Relaxed structures: BN on ZrS3

In the stack, the two sheets are strained by up to about 3% to share a cell.

The stack (B20N20S36Zr12), relaxed in r2SCAN+rVV10:
88
Lattice="8.7897 0 0 -0.0165 12.5615 0 0 0 23.3123" pbc="T T F"
S 4.944 0.778 6.992
S 0.273 1.185 7.002
S 7.871 2.871 6.99
S 3.2 3.276 7.001
S 2.009 4.963 6.991
S 6.126 5.372 6.999
S 4.936 7.059 6.992
S 0.264 7.466 7.002
S 7.863 9.152 6.99
S 3.192 9.557 7.001
S 2.001 11.243 6.991
S 6.118 11.653 6.999
Zr 7 0.985 8.573
Zr 1.138 3.078 8.573
Zr 4.065 5.172 8.573
Zr 6.992 7.265 8.573
Zr 1.13 9.359 8.573
Zr 4.057 11.453 8.573
S 2.604 0.985 9.466
S 5.534 3.078 9.468
S 8.461 5.172 9.468
S 2.596 7.266 9.467
S 5.525 9.359 9.468
S 8.453 11.453 9.468
S 8.462 2.032 10.449
S 5.527 6.221 10.449
S 8.454 8.313 10.449
S 5.519 12.502 10.449
S 2.6 4.127 10.451
S 2.592 10.408 10.45
Zr 4.068 2.034 11.343
Zr 6.994 4.128 11.344
Zr 1.133 6.22 11.345
Zr 4.06 8.315 11.344
Zr 6.987 10.407 11.344
Zr 1.125 12.501 11.343
S 3.198 0.148 12.92
S 2.008 1.836 12.916
S 6.125 2.242 12.925
S 4.932 3.928 12.914
S 0.259 4.334 12.924
S 7.861 6.023 12.917
S 3.19 6.43 12.925
S 1.999 8.116 12.917
S 6.116 8.52 12.925
S 4.926 10.207 12.918
S 0.254 10.613 12.924
S 7.853 12.3 12.915
B 0.308 0.171 16.314
N 3.241 0.17 16.321
B 4.703 0.17 16.313
N 7.636 0.171 16.321
N 1.042 1.426 16.314
B 2.504 1.426 16.314
N 5.436 1.426 16.314
B 6.899 1.426 16.312
B 0.306 2.682 16.311
N 3.239 2.682 16.31
B 4.701 2.682 16.313
N 7.634 2.682 16.31
N 1.04 3.938 16.318
B 2.501 3.938 16.311
N 5.435 3.938 16.318
B 6.896 3.938 16.313
B 0.303 5.193 16.312
N 3.235 5.194 16.315
B 4.697 5.194 16.311
N 7.63 5.194 16.314
B 2.499 6.45 16.31
N 1.036 6.451 16.306
N 5.43 6.451 16.307
B 6.893 6.45 16.309
B 0.298 7.707 16.309
N 3.231 7.707 16.312
B 4.694 7.707 16.311
N 7.626 7.707 16.312
N 1.031 8.964 16.316
B 2.494 8.964 16.31
N 5.426 8.964 16.316
B 6.889 8.963 16.31
B 0.295 10.219 16.31
N 3.227 10.22 16.31
B 4.69 10.22 16.31
N 7.622 10.219 16.308
N 1.029 11.476 16.311
B 2.491 11.476 16.312
N 5.424 11.476 16.312
B 6.885 11.477 16.313
